Relaxed crystal structures

PtRhO4 (Cmmm), relaxed in r2SCAN:
{"group": "Cmmm", "cell": {"a": 6.399, "b": 6.381, "c": 3.126}, "sites": [["Rh", "2a", 0, 0, 0], ["Pt", "2c", 0.5, 0, 0.5], ["O", "4g", 0.3071, 0, 0], ["O", "4j", 0, 0.1913, 0.5]]}

CsPt2O6 (Fd-3m), relaxed in r2SCAN:
{"group": "Fd-3m", "origin": 2, "cell": {"a": 10.159}, "sites": [["Cs", "8b", 0.375, 0.375, 0.375], ["Pt", "16c", 0, 0, 0], ["O", "48f", 0.3259, 0.125, 0.125]]}

TlPt2O4 (P-1), relaxed in r2SCAN:
{"group": "P-1", "cell": {"a": 5.529, "b": 6.117, "c": 6.611, "alpha": 116.15, "beta": 96.13, "gamma": 109.2}, "sites": [["Tl", "2i", 0.3608, 0.7443, 0.6296], ["Pt", "1a", 0, 0, 0], ["Pt", "1b", 0, 0, 0.5], ["Pt", "1c", 0, 0.5, 0], ["Pt", "1e", 0.5, 0.5, 0], ["O", "2i", 0.0224, 0.3654, 0.2275], ["O", "2i", 0.1381, 0.8969, 0.2232], ["O", "2i", 0.3494, 0.3262, 0.6507], ["O", "2i", 0.3758, 0.1561, 0.9946]]}
